Relaxed structures from a DFT study of the reaction O-H* + Ta(NtBu)(NEt2)3 → O-Ta(NtBu)(NEt2)2* + HNEt2 (first ligand exchange) on hydroxylated monoclinic HfO2(-111), with 2.3 terminal OH and 2.3 bridging OH per nm²

They can include metastable forms and reference structures, such as a clean host or a free molecule. Learned potentials proposed many of the starting structures, and made any amorphous part.

A slab (C12H40Hf36N3O78Ta), relaxed in r2SCAN+rVV10 with the first 45 atoms held:
170
Lattice="11.8704 0 0 -4.9449 11.0328 0 0 0 30" pbc="T T F"
H 5.751 0.775 6.004
H 0.148 4.439 6
H 6.411 8.122 6.001
O 6.536 0.742 6.556
O 0.933 4.409 6.553
O 7.196 8.091 6.554
H 7.313 2.317 6.789
H 1.708 5.995 6.787
H -3.897 9.674 6.787
O 7.827 3.063 7.194
O 2.221 6.74 7.193
O -3.384 10.418 7.194
O 10.59 0.437 7.717
O 4.985 4.115 7.717
O -0.62 7.793 7.717
O 4.18 0.523 7.891
O -1.425 4.201 7.891
O 4.84 7.878 7.891
O 1.743 1.992 8.309
Hf 9.5 2.307 8.263
O 8.008 5.67 8.308
Hf 3.895 5.984 8.263
O 2.403 9.348 8.307
Hf -1.71 9.662 8.263
Hf 6.26 0.164 8.485
O 8.253 0.694 8.528
Hf 3.756 2.563 8.468
Hf 0.655 3.841 8.484
O 2.648 4.372 8.528
Hf -1.849 6.241 8.467
Hf 6.92 7.519 8.484
O -2.957 8.05 8.527
Hf 4.416 9.918 8.467
Hf 0.508 0.409 8.787
Hf 6.774 4.087 8.787
Hf 1.168 7.764 8.787
O 5.817 2.115 9.188
O 0.213 5.793 9.187
O 6.478 9.47 9.187
O -0.555 2.245 9.378
O 5.71 5.923 9.378
O 0.105 9.6 9.378
O 8.502 3.201 9.729
O 2.897 6.879 9.728
O -2.708 10.556 9.728
O 3.695 2.762 10.434
O -1.902 6.434 10.431
O 4.358 10.114 10.434
O 6.611 0.146 10.787
O 1.009 3.825 10.788
O 7.27 7.515 10.796
O 0.206 0.296 10.937
O 6.466 3.979 10.944
O 0.865 7.65 10.937
Hf 5.493 1.983 11.294
Hf -0.106 5.651 11.293
Hf 6.146 9.33 11.292
Hf -0.271 2.275 11.547
Hf 0.388 9.627 11.539
O 4.224 0.414 11.617
O -1.376 4.089 11.623
Hf 5.988 5.963 11.602
O 4.881 7.77 11.618
O 9.623 1.68 11.667
Hf 8.509 3.498 11.748
O 4.017 5.355 11.681
O -1.596 9.039 11.665
Hf -2.696 10.86 11.745
Hf 2.917 7.166 11.764
Hf 8.36 0.122 11.977
Hf 2.756 3.79 11.986
Hf -2.845 7.465 11.965
O 8.039 5.477 12.334
O 1.764 1.793 12.355
O 2.426 9.14 12.352
O 7.235 1.956 12.497
O 1.636 5.628 12.514
O -3.983 9.312 12.532
O 4.549 3.006 12.845
O -1.043 6.686 12.831
O 5.222 10.365 12.844
O -0.293 2.506 13.583
O 5.968 6.216 13.625
O 0.355 9.864 13.57
O 8.801 3.514 13.915
O -2.415 10.877 13.909
O 3.21 7.197 13.975
O -3.158 7.341 14.05
O 2.417 3.644 14.077
O 3.07 11.024 14.051
Hf 1.462 1.679 14.519
Hf 7.707 5.363 14.482
Hf 2.12 9.026 14.486
O 5.586 1.377 14.729
O -0.012 5.057 14.719
Hf -3.631 9.268 14.725
Hf 7.581 1.918 14.787
Hf 4.49 3.208 14.81
Hf 1.989 5.593 14.792
Hf -1.11 6.876 14.792
O 6.258 8.758 14.833
Hf 5.151 10.578 14.802
O 0.262 0.076 15.047
Hf -1.27 3.466 15.037
O 6.508 3.744 15.019
O 0.891 7.437 15.017
Hf -0.606 10.819 15.029
Hf 4.983 7.166 15.276
O 9.648 1.558 15.413
O 4.042 5.203 15.429
O -1.587 8.938 15.434
O 3.894 9.085 15.513
O 3.256 1.656 15.581
O -2.33 5.352 15.559
O 6.828 6.373 16.011
O 0.401 2.701 16.1
O 1.061 10.06 16.09
H 0.929 3.469 16.477
H 1.582 10.817 16.478
O 7.289 1.292 16.721
O 1.682 4.914 16.707
O -3.777 8.553 16.766
H 2.424 7.96 17.144
H 8.108 1.214 17.218
H 8.606 3.657 17.25
H 2.509 4.833 17.19
H -2.917 8.719 17.17
N 5.08 7.488 17.615
H 3.883 10.027 17.59
Ta 6.92 7.157 17.829
H 6.384 3.499 18.246
C 2.671 7.691 18.168
H 10.051 3.605 18.295
C 8.962 3.704 18.28
H 2.524 6.619 18.292
H -4.332 10.101 18.42
H 9.183 5.824 18.495
C 4.093 8.095 18.545
C 4.218 9.624 18.545
H 5.198 4.748 18.591
N 7.152 5.404 18.694
H 5.254 9.92 18.722
H 8.539 2.849 18.811
H 1.95 8.205 18.809
C 6.165 4.35 18.906
C 8.549 5.026 18.912
C -3.929 9.696 19.349
H -2.836 9.837 19.292
H 3.597 10.057 19.335
N 7.603 8.266 19.416
H 8.783 5.001 19.986
H 4.304 6.488 19.989
C 4.34 7.58 19.971
H 0.631 0.564 20.271
H -1.868 7.266 20.337
H 5.312 7.904 20.341
C 6.091 3.878 20.352
H 5.332 3.101 20.457
C -4.459 10.54 20.505
H 3.567 7.957 20.644
H 7.041 3.458 20.688
H 7.565 6.67 20.748
C 7.913 7.702 20.732
H 6.344 10.371 20.657
H 5.832 4.705 21.018
C -2.478 7.753 21.101
H -2.116 8.777 21.213
H -3.946 10.337 21.445
H 7.336 8.222 21.509
H -2.309 7.239 22.05

A slab (C12H40Hf36N3O78Ta), relaxed in r2SCAN+rVV10 with the first 45 atoms held:
170
Lattice="11.8704 0 0 -4.9449 11.0328 0 0 0 30" pbc="T T F"
H 5.751 0.775 6.004
H 0.148 4.439 6
H 6.411 8.122 6.001
O 6.536 0.742 6.556
O 0.933 4.409 6.553
O 7.196 8.091 6.554
H 7.313 2.317 6.789
H 1.708 5.995 6.787
H -3.897 9.674 6.787
O 7.827 3.063 7.194
O 2.221 6.74 7.193
O -3.384 10.418 7.194
O 10.59 0.437 7.717
O 4.985 4.115 7.717
O -0.62 7.793 7.717
O 4.18 0.523 7.891
O -1.425 4.201 7.891
O 4.84 7.878 7.891
O 1.743 1.992 8.309
Hf 9.5 2.307 8.263
O 8.008 5.67 8.308
Hf 3.895 5.984 8.263
O 2.403 9.348 8.307
Hf -1.71 9.662 8.263
Hf 6.26 0.164 8.485
O 8.253 0.694 8.528
Hf 3.756 2.563 8.468
Hf 0.655 3.841 8.484
O 2.648 4.372 8.528
Hf -1.849 6.241 8.467
Hf 6.92 7.519 8.484
O -2.957 8.05 8.527
Hf 4.416 9.918 8.467
Hf 0.508 0.409 8.787
Hf 6.774 4.087 8.787
Hf 1.168 7.764 8.787
O 5.817 2.115 9.188
O 0.213 5.793 9.187
O 6.478 9.47 9.187
O -0.555 2.245 9.378
O 5.71 5.923 9.378
O 0.105 9.6 9.378
O 8.502 3.201 9.729
O 2.897 6.879 9.728
O -2.708 10.556 9.728
O 3.694 2.761 10.435
O -1.901 6.435 10.431
O 4.357 10.113 10.434
O 6.61 0.145 10.787
O 1.01 3.826 10.789
O 7.269 7.515 10.797
O 0.207 0.296 10.937
O 6.466 3.979 10.944
O 0.865 7.651 10.938
Hf 5.492 1.983 11.294
Hf -0.105 5.651 11.294
Hf 6.145 9.33 11.292
Hf -0.27 2.276 11.547
Hf 0.388 9.627 11.541
O 4.224 0.413 11.619
O -1.376 4.089 11.623
Hf 5.988 5.963 11.602
O 4.881 7.769 11.619
O 9.624 1.679 11.665
Hf 8.509 3.497 11.746
O 4.016 5.355 11.681
O -1.595 9.039 11.666
Hf -2.696 10.86 11.744
Hf 2.917 7.166 11.764
Hf 8.36 0.122 11.976
Hf 2.756 3.791 11.987
Hf -2.844 7.465 11.965
O 8.041 5.475 12.33
O 1.765 1.793 12.356
O 2.425 9.14 12.355
O 7.234 1.955 12.496
O 1.637 5.63 12.517
O -3.982 9.313 12.53
O 4.55 3.006 12.845
O -1.042 6.685 12.833
O 5.22 10.367 12.842
O -0.292 2.508 13.582
O 5.968 6.21 13.624
O 0.353 9.861 13.574
O 8.803 3.512 13.913
O -2.416 10.876 13.91
O 3.214 7.201 13.981
O -3.159 7.339 14.049
O 2.417 3.645 14.079
O 3.07 11.023 14.051
Hf 1.462 1.679 14.518
Hf 7.711 5.358 14.473
Hf 2.122 9.027 14.49
O 5.585 1.377 14.731
O -0.01 5.059 14.726
Hf -3.638 9.268 14.722
Hf 7.581 1.917 14.788
Hf 4.492 3.207 14.81
Hf 1.992 5.595 14.797
Hf -1.109 6.876 14.794
O 6.252 8.755 14.814
Hf 5.149 10.578 14.801
O 0.258 0.076 15.042
Hf -1.268 3.466 15.036
O 6.509 3.743 15.017
O 0.892 7.438 15.023
Hf -0.609 10.818 15.032
Hf 4.986 7.168 15.278
O 9.648 1.56 15.413
O 4.045 5.203 15.43
O -1.595 8.934 15.437
O 3.896 9.093 15.527
O 3.255 1.655 15.582
O -2.331 5.349 15.558
O 6.836 6.369 16.002
O 0.402 2.701 16.099
O 1.057 10.065 16.091
H 0.928 3.467 16.478
H 1.581 10.821 16.479
O 7.293 1.288 16.721
O 1.69 4.909 16.713
O -3.812 8.568 16.761
H -2.941 8.721 17.149
H 8.116 1.206 17.213
H 2.518 4.807 17.192
H 2.434 8.338 17.207
H 8.756 3.693 17.313
N 5.097 7.472 17.614
H 4.232 10.06 17.736
Ta 6.939 7.128 17.816
H 2.479 6.753 18.001
H 6.401 3.48 18.089
C 2.677 7.817 18.127
H -1.753 9.243 18.342
C 8.977 3.667 18.382
H 5.197 4.728 18.375
H 10.054 3.546 18.524
C 4.118 8.065 18.563
H -4.196 10.104 18.559
N 7.141 5.362 18.674
H 9.18 5.772 18.746
C 4.37 9.57 18.702
H 8.478 2.791 18.799
C 6.131 4.309 18.758
H 1.99 8.193 18.89
C 8.501 4.959 19.034
H -1.974 10.857 19.012
H 5.384 9.756 19.061
C -2.173 9.797 19.19
N 7.721 8.186 19.405
C -3.682 9.578 19.367
H 3.663 10.013 19.41
H 4.119 6.322 19.854
C 4.289 7.398 19.934
H 8.599 4.868 20.125
H -1.599 9.489 20.061
H 5.138 3.025 20.18
C 5.925 3.782 20.173
H 5.289 7.566 20.329
H -3.992 10.074 20.297
H 6.831 3.317 20.567
H 3.567 7.806 20.645
H 7.281 6.664 20.753
H -2.041 7.087 20.823
C 7.728 7.657 20.773
H 5.634 4.587 20.85
H 7.069 8.281 21.399
C -2.781 7.572 21.462
H -2.399 8.553 21.744
H -2.876 6.985 22.38

A slab (C12H40Hf36N3O78Ta), relaxed in r2SCAN+rVV10 with the first 45 atoms held:
170
Lattice="11.8704 0 0 -4.9449 11.0328 0 0 0 30" pbc="T T F"
H 5.751 0.775 6.004
H 0.148 4.439 6
H 6.411 8.122 6.001
O 6.536 0.742 6.556
O 0.933 4.409 6.553
O 7.196 8.091 6.554
H 7.313 2.317 6.789
H 1.708 5.995 6.787
H -3.897 9.674 6.787
O 7.827 3.063 7.194
O 2.221 6.74 7.193
O -3.384 10.418 7.194
O 10.59 0.437 7.717
O 4.985 4.115 7.717
O -0.62 7.793 7.717
O 4.18 0.523 7.891
O -1.425 4.201 7.891
O 4.84 7.878 7.891
O 1.743 1.992 8.309
Hf 9.5 2.307 8.263
O 8.008 5.67 8.308
Hf 3.895 5.984 8.263
O 2.403 9.348 8.307
Hf -1.71 9.662 8.263
Hf 6.26 0.164 8.485
O 8.253 0.694 8.528
Hf 3.756 2.563 8.468
Hf 0.655 3.841 8.484
O 2.648 4.372 8.528
Hf -1.849 6.241 8.467
Hf 6.92 7.519 8.484
O -2.957 8.05 8.527
Hf 4.416 9.918 8.467
Hf 0.508 0.409 8.787
Hf 6.774 4.087 8.787
Hf 1.168 7.764 8.787
O 5.817 2.116 9.188
O 0.213 5.793 9.187
O 6.478 9.47 9.187
O -0.556 2.245 9.378
O 5.71 5.923 9.378
O 0.104 9.6 9.378
O 8.502 3.201 9.728
O 2.897 6.879 9.728
O -2.708 10.556 9.728
O 3.698 2.755 10.431
O -1.902 6.454 10.442
O 4.358 10.117 10.431
O 6.606 0.145 10.794
O 1.007 3.832 10.786
O 7.284 7.503 10.8
O 0.204 0.294 10.938
O 6.474 3.979 10.936
O 0.863 7.661 10.951
Hf 5.496 1.973 11.29
Hf -0.121 5.666 11.315
Hf 6.151 9.329 11.287
Hf -0.27 2.279 11.532
Hf 5.999 5.959 11.537
O 4.227 0.412 11.628
O -1.387 4.089 11.594
O 4.883 7.77 11.608
Hf 0.384 9.637 11.619
O 9.625 1.677 11.67
Hf 8.514 3.486 11.748
O 4.018 5.367 11.665
Hf 2.898 7.183 11.746
O -1.587 9.027 11.696
Hf -2.681 10.849 11.748
Hf 8.356 0.117 11.976
Hf 2.759 3.806 11.963
Hf -2.821 7.447 12.013
O 1.77 1.788 12.334
O 8.042 5.464 12.359
O 2.428 9.161 12.356
O 7.228 1.946 12.506
O 1.627 5.639 12.508
O -3.971 9.305 12.51
O 4.57 3.016 12.832
O 5.205 10.353 12.833
O -1.058 6.64 12.903
O -0.279 2.574 13.557
O 5.99 6.217 13.565
O 0.345 9.86 13.656
O 8.808 3.492 13.905
O 3.2 7.199 13.904
O -2.387 10.868 13.946
O 2.425 3.688 14.032
O -3.169 7.339 14.125
O 3.097 11.025 14.075
Hf 1.464 1.682 14.462
Hf 7.736 5.342 14.483
Hf 2.092 9.041 14.501
O 6.252 8.749 14.714
Hf -3.652 9.319 14.689
O 5.604 1.415 14.834
Hf 7.596 1.922 14.803
Hf 4.505 3.242 14.784
O 0.007 5.055 14.848
Hf 1.999 5.594 14.782
Hf 5.133 10.56 14.793
O 0.218 0.099 14.941
Hf -1.101 6.841 14.941
O 6.525 3.779 15.009
Hf 4.989 7.157 15.01
O 0.921 7.424 15.037
Hf -1.261 3.438 15.051
Hf -0.634 10.911 15.27
O 9.685 1.559 15.413
O 3.236 1.748 15.448
O 4.082 5.266 15.392
O 9.494 5.277 15.54
O -1.562 8.908 15.47
O 3.931 9.009 15.566
O 0.443 2.652 16.079
O 6.681 6.398 16.103
O 1.211 10.076 16.089
H 0.996 3.382 16.468
H 7.201 7.143 16.457
H 1.729 10.795 16.525
O 1.842 4.856 16.7
O -3.801 8.854 16.692
O 7.424 1.348 16.761
H 2.694 4.801 17.141
H 8.275 1.307 17.206
H 5.357 1.96 17.282
H -0.528 4.667 17.271
N -1.297 10.735 17.4
H 3.709 2.688 17.452
Ta -2.156 8.998 17.547
N -1.074 7.205 17.572
H 0.719 8.282 17.553
H 0.933 6.543 17.65
H 9.095 6.019 17.81
C 4.489 2.095 17.93
C 0.333 7.375 18.027
C -1.083 4.759 18.204
H 6.692 10.312 18.24
H 10.065 3.944 18.297
C -1.789 6.109 18.272
C 3.921 0.749 18.435
H 1.902 1.498 18.447
H 7.053 7.862 18.594
H 5.952 0.132 18.84
H 4.842 2.651 18.801
H -0.336 4.632 18.99
C 2.624 1.105 19.168
C 6.483 9.845 19.204
H -1.96 6.375 19.319
N -3.095 8.848 19.328
H 5.418 9.604 19.253
C 5.003 0.199 19.376
C 7.318 8.581 19.369
C 0.524 7.461 19.535
H 2.175 0.242 19.651
H 1.565 7.715 19.749
H -0.185 10.234 19.735
H 2.811 1.874 19.923
H 0.308 6.515 20.034
H -0.1 8.228 19.995
H 6.7 10.573 19.989
H 5.141 0.852 20.242
H 7.073 8.106 20.324
C -2.611 9.081 20.694
H -1.642 9.577 20.663
H -1.718 7.168 21.224
H -3.287 9.797 21.183
H 8.435 7.276 21.609
C -2.501 7.838 21.574
H -2.255 8.136 22.596

A slab (C12H40Hf36N3O78Ta), relaxed in r2SCAN+rVV10 with the first 45 atoms held:
170
Lattice="11.8704 0 0 -4.9449 11.0328 0 0 0 30" pbc="T T F"
H 5.751 0.775 6.004
H 0.148 4.439 6
H 6.411 8.122 6.001
O 6.536 0.742 6.556
O 0.933 4.409 6.553
O 7.196 8.091 6.554
H 7.313 2.317 6.789
H 1.708 5.995 6.787
H -3.897 9.674 6.787
O 7.827 3.063 7.194
O 2.221 6.74 7.193
O -3.384 10.418 7.194
O 10.59 0.437 7.717
O 4.985 4.115 7.717
O -0.62 7.793 7.717
O 4.18 0.523 7.891
O -1.425 4.201 7.891
O 4.84 7.878 7.891
O 1.743 1.992 8.309
Hf 9.5 2.307 8.263
O 8.008 5.67 8.308
Hf 3.895 5.984 8.263
O 2.403 9.348 8.307
Hf -1.71 9.662 8.263
Hf 6.26 0.164 8.485
O 8.253 0.694 8.528
Hf 3.756 2.563 8.468
Hf 0.655 3.841 8.484
O 2.648 4.372 8.528
Hf -1.849 6.241 8.467
Hf 6.92 7.519 8.484
O -2.957 8.05 8.527
Hf 4.416 9.918 8.467
Hf 0.508 0.409 8.787
Hf 6.774 4.087 8.787
Hf 1.168 7.764 8.787
O 5.817 2.116 9.188
O 0.213 5.793 9.187
O 6.478 9.47 9.187
O -0.556 2.245 9.378
O 5.71 5.923 9.378
O 0.104 9.6 9.378
O 8.502 3.201 9.728
O 2.897 6.879 9.728
O -2.708 10.556 9.728
O 3.696 2.761 10.435
O -1.9 6.442 10.432
O 4.36 10.132 10.436
O 6.611 0.144 10.792
O 1.009 3.823 10.785
O 7.277 7.523 10.784
O 0.206 0.296 10.939
O 6.465 3.973 10.94
O 0.866 7.654 10.941
Hf 5.495 1.98 11.296
Hf -0.105 5.649 11.293
Hf 6.136 9.336 11.291
Hf -0.274 2.276 11.548
Hf 6.005 5.957 11.539
O 4.226 0.41 11.622
O -1.38 4.091 11.617
O 4.879 7.772 11.586
Hf 0.391 9.625 11.552
O 9.624 1.681 11.687
O 4.025 5.357 11.685
O -1.596 9.035 11.684
Hf -2.69 10.859 11.74
Hf 8.506 3.512 11.771
Hf 2.913 7.172 11.764
Hf 8.36 0.12 11.992
Hf 2.757 3.796 11.986
Hf -2.849 7.446 11.98
O 8.031 5.487 12.339
O 1.768 1.792 12.356
O 2.429 9.151 12.363
O 7.233 1.949 12.507
O 1.633 5.624 12.505
O -3.987 9.313 12.527
O 4.542 2.997 12.846
O -1.047 6.676 12.843
O 5.206 10.347 12.865
O 5.987 6.271 13.547
O -0.281 2.535 13.578
O 0.369 9.86 13.589
O 8.802 3.516 13.926
O 3.192 7.204 13.934
O -2.404 10.878 13.914
O 2.414 3.651 14.083
O -3.158 7.358 14.082
O 3.08 11.013 14.09
Hf 1.468 1.696 14.512
Hf 2.146 9.019 14.522
Hf 7.669 5.421 14.602
O 5.592 1.378 14.738
O -0.003 5.062 14.734
Hf -3.66 9.312 14.68
Hf 7.588 1.935 14.797
Hf 4.487 3.206 14.81
Hf 1.997 5.608 14.804
Hf -1.098 6.861 14.805
O 6.27 8.796 14.822
Hf 5.128 10.58 14.835
O 0.244 0.111 15.006
Hf -1.279 3.476 15.025
O 6.492 3.744 14.984
O 0.9 7.445 15.037
Hf -0.584 10.83 15.037
Hf 5.076 7.108 15.101
O 9.657 1.577 15.422
O 4.039 5.217 15.396
O -1.55 8.924 15.454
O 3.257 1.655 15.584
O -2.329 5.346 15.579
O 3.919 9.034 15.6
O 6.64 6.335 16.017
O 0.409 2.715 16.11
O 1.075 10.07 16.115
H 0.922 3.473 16.498
H 1.599 10.825 16.498
H -2.575 8.809 16.601
O 7.302 1.326 16.733
O 1.697 5.033 16.745
O -3.581 8.823 16.794
H 8.109 1.287 17.253
H 2.499 4.976 17.273
H 7.916 4.52 17.629
H 5.803 10.235 17.565
H 10.856 0.976 17.726
H 5.592 5.412 17.915
H -0.143 6.846 17.957
H -1.596 10.672 17.982
H -1.708 6.078 18.221
C 10.838 0.034 18.277
H 0.211 8.979 18.347
H 1.101 0.009 18.391
C 7.925 4.282 18.693
C -0.97 6.744 18.678
Ta -3.564 8.203 18.702
H 7.501 3.284 18.828
H 9.952 0.009 18.915
N -1.583 8.065 18.874
H 8.96 4.277 19.048
C 5.64 5.259 18.994
C -1.147 10.51 18.97
H 4.589 0.218 19.092
C -0.585 9.107 19.092
C -4.686 10.892 19.074
H 5.21 4.282 19.237
N 7.627 6.642 19.207
C 7.102 5.327 19.457
H 5.051 6.032 19.494
H -0.017 5.124 19.735
N 7.289 9.566 19.701
H -1.916 10.706 19.722
H 0.345 0.648 19.832
C -0.445 6.104 19.956
H -0.121 8.994 20.082
H 0.334 6.711 20.419
H -1.26 5.98 20.672
H 5.502 9.911 20.755
C 6.465 9.405 20.897
C 7.182 5.044 20.962
H 6.255 8.342 21.018
H 6.799 4.044 21.185
H 8.217 5.105 21.304
H 6.592 5.773 21.519
C 7.15 9.941 22.148
H -4.481 11.002 22.051
H -3.791 9.398 22.33
H 6.505 9.823 23.021
